Relaxed crystal structures

Mn4SiO10 (P42/m), relaxed in r2SCAN+U:
{"group": "P4_2/m", "cell": {"a": 9.735, "c": 2.83}, "sites": [["Si", "2c", 0, 0.5, 0], ["Mn", "4j", 0.4026, 0.2961, 0], ["Mn", "4j", 0.2034, 0.9017, 0], ["O", "4j", 0.1748, 0.5569, 0], ["O", "4j", 0.5856, 0.3624, 0], ["O", "4j", 0.2174, 0.2415, 0], ["O", "4j", 0.3897, 0.964, 0], ["O", "4j", 0.0195, 0.8373, 0]]}

Mn7SiO16 (Immm), relaxed in r2SCAN+U:
{"group": "Immm", "cell": {"a": 6.177, "b": 6.165, "c": 11.414}, "sites": [["Si", "2a", 0, 0, 0], ["Mn", "2c", 0.5, 0.5, 0], ["Mn", "4i", 0, 0, 0.2476], ["Mn", "4j", 0.5, 0, 0.1241], ["Mn", "4j", 0.5, 0, 0.3761], ["O", "4e", 0.2976, 0, 0], ["O", "4f", 0.196, 0.5, 0], ["O", "8m", 0.305, 0, 0.2503], ["O", "8l", 0, 0.1889, 0.1173], ["O", "8l", 0, 0.1949, 0.3742]]}

Mn3SiO8 (Immm), relaxed in r2SCAN+U:
{"group": "Immm", "cell": {"a": 6.149, "b": 6.127, "c": 5.653}, "sites": [["Si", "2a", 0, 0, 0], ["Mn", "2c", 0.5, 0.5, 0], ["Mn", "4j", 0.5, 0, 0.2497], ["O", "4e", 0.298, 0, 0], ["O", "4f", 0.1969, 0.5, 0], ["O", "8l", 0, 0.1892, 0.2363]]}

Mn3SiO8 (C2/m), relaxed in r2SCAN+U:
{"group": "C2/m", "cell": {"a": 8.653, "b": 5.656, "c": 4.351, "beta": 90.23}, "sites": [["Si", "2a", 0, 0, 0], ["Mn", "2b", 0, 0.5, 0], ["Mn", "4f", 0.25, 0.25, 0.5], ["O", "4i", 0.1508, 0, 0.7074], ["O", "4i", 0.6476, 0, 0.6867], ["O", "8j", 0.0953, 0.2354, 0.188]]}

Mn3SiO8 (C2/m), relaxed in HSE06:
{"group": "C2/m", "cell": {"a": 8.63, "b": 5.616, "c": 4.334, "beta": 90.25}, "sites": [["Si", "2a", 0, 0, 0], ["Mn", "2b", 0, 0.5, 0], ["Mn", "4f", 0.25, 0.25, 0.5], ["O", "4i", 0.1513, 0, 0.7058], ["O", "4i", 0.6484, 0, 0.6879], ["O", "8j", 0.0953, 0.2366, 0.1885]]}

Mn3SiO8 (C2/m), relaxed in r2SCAN:
{"group": "C2/m", "cell": {"a": 8.648, "b": 5.629, "c": 4.35, "beta": 90.24}, "sites": [["Si", "2a", 0, 0, 0], ["Mn", "2b", 0, 0.5, 0], ["Mn", "4f", 0.25, 0.25, 0.5], ["O", "4i", 0.1504, 0, 0.7066], ["O", "4i", 0.6477, 0, 0.6872], ["O", "8j", 0.0957, 0.2361, 0.188]]}

Mn3SiO8 (Pmc21), relaxed in r2SCAN+U:
{"group": "Pmc2_1", "cell": {"a": 5.638, "b": 4.504, "c": 9.07}, "sites": [["Si", "2a", 0, 0.716, 0.1335], ["Mn", "2b", 0.5, 0.7163, 0.1315], ["Mn", "4c", 0.2469, 0.7824, 0.8615], ["O", "2a", 0, 0.957, 0.9699], ["O", "2b", 0.5, 0.9683, 0.9627], ["O", "2a", 0, 0.4316, 0.2674], ["O", "2b", 0.5, 0.4195, 0.2734], ["O", "4c", 0.2394, 0.5377, 0.033], ["O", "4c", 0.2342, 0.9129, 0.2164]]}

Mn3SiO8 (C2/c), relaxed in r2SCAN+U:
{"group": "C2/c", "cell": {"a": 8.487, "b": 10.457, "c": 4.733, "beta": 90.35}, "sites": [["Si", "4e", 0, 0.3211, 0.25], ["Mn", "4e", 0, 0.8223, 0.25], ["Mn", "8f", 0.2542, 0.0734, 0.2564], ["O", "8f", 0.1352, 0.9451, 0.427], ["O", "8f", 0.1267, 0.4375, 0.4037], ["O", "8f", 0.1151, 0.8032, 0.915], ["O", "8f", 0.1111, 0.3082, 0.9363]]}
